Relaxed structures from a DFT study of the etch step (*NH)2(*O)SiF + HF(g) + HF(g) → (*NH)(*O)SiF2 + *NH2 + HF(g) (HF breaking the Si-N back bond, with a second HF as the proton's relay) on amorphous Si2N2O with 1.7 NH2, 3.4 OH and 3.4 NH per nm²

They can include metastable forms, forms that only their symmetry keeps from distorting, and reference structures, such as a clean host or a free molecule. Many lattices were held, and may come from another functional. Learned potentials proposed many of the starting structures, and made any amorphous part.

A slab (2 F, 24 H, 38 N, 17 O and 35 Si atoms), relaxed in r2SCAN+rVV10 with the first 43 atoms held:
116
Lattice="10.922 0 0 0.0679 10.7905 0 0 0 25" pbc="T T F"
H 0.708 9.594 6
H 10.115 7.177 6.79
N 0.896 10.101 6.853
H 7.609 5.787 6.981
H 4.85 7.588 7.139
H 3.106 3.447 7.18
H 0.412 4.178 7.151
H 6.426 8.573 7.28
H 3.903 5.499 7.486
H 7.761 3.693 7.649
O 9.733 1.228 7.785
H 4.053 0.94 7.923
N 7.094 8.241 7.956
Si 10.594 10.637 7.956
N 2.712 3.195 8.079
Si 4.576 6.609 8.206
Si 7.427 6.565 8.23
Si 10.137 7.73 8.165
N 9.49 9.339 8.226
N 7.232 0.273 8.261
Si 1.631 9.395 8.302
H 3.095 9.39 8.338
N 7.762 3.069 8.437
Si 1.142 3.917 8.402
H 6.286 0.528 8.525
Si 8.35 1.501 8.583
N 0.922 7.84 8.628
Si 3.59 1.934 8.909
Si 7.85 9.495 8.861
N 6.018 6.035 9.082
N 8.939 6.819 9.06
N 0.775 10.541 9.269
N 3.588 7.161 9.469
O 0.424 2.97 9.571
N 1.164 5.246 9.554
Si 1.85 6.815 9.665
O 4.874 2.335 9.835
O 2.588 1.441 10.069
Si 8.107 3.356 10.133
N 8.503 1.684 10.305
N 9.365 4.446 10.44
Si 9.002 6.091 10.548
Si 0.161 4.258 10.594
Si 1.465 0.429 10.612
N 7.657 9.668 10.61
Si 6.159 5.464 10.72
N 6.689 3.831 10.952
Si 3.833 7.163 11.189
Si 7.775 0.544 11.263
Si 5.57 2.57 11.285
O 10.333 6.606 11.3
O 2.447 10.01 11.271
N 7.508 6.331 11.358
N 2.101 7.237 11.351
O 4.791 5.875 11.492
N 0.454 1.022 11.905
N 6.276 1.122 11.976
Si 1.804 8.756 12.075
N 0.138 9.087 12.11
O 4.399 8.347 12.155
O 4.577 3.367 12.264
N 0.399 4.008 12.338
Si 7.962 9.216 12.31
N 8.809 10.728 12.539
Si 10.413 7.62 12.581
Si 10.475 10.601 12.704
Si 0.842 2.415 12.874
Si 7.961 6.433 13.001
N 8.81 7.918 12.968
Si 5.906 0.178 13.439
N 2.455 2.271 13.35
N 6.622 9.339 13.388
Si 3.721 3.366 13.607
Si 10.656 5.037 13.709
N 8.905 5.158 13.681
N 0.334 6.693 13.732
N 2.323 8.615 13.723
Si 3.985 8.979 13.658
N 4.286 10.69 13.705
O 3.367 4.855 14.149
O 10.918 2.134 14.266
N 6.825 6.477 14.259
O 10.714 10.455 14.34
Si 3.254 1.139 14.409
O 6.598 0.941 14.73
Si 6.458 8.121 14.688
N 4.414 2.393 14.842
O 6.808 3.675 14.76
Si 1.401 7.586 14.769
Si 7.642 5.064 14.936
N 4.803 8.303 14.985
Si 0.353 0.871 15.238
N 0.322 4.524 15.227
Si 6.051 2.356 15.351
N 2.033 0.638 15.497
H 10.839 9.032 15.516
H 0.093 3.624 15.608
H 4.295 7.659 15.577
Si 3.236 5.231 15.716
H 0.227 5.242 15.934
N 2.384 6.672 15.851
O 0.55 8.41 15.904
O 7.44 8.472 15.956
H 2.302 10.66 16.13
H 7.5 9.412 16.154
F 4.706 5.44 16.302
N 8.038 5.266 16.562
O 10.537 1.004 16.675
H 9.576 1.068 16.662
F 2.689 4.099 16.676
H 2.194 6.973 16.802
H 8.383 6.159 16.884
N 6.405 2.321 17.022
H 8.323 4.493 17.144
H 6.214 3.182 17.521
H 6.059 1.541 17.563
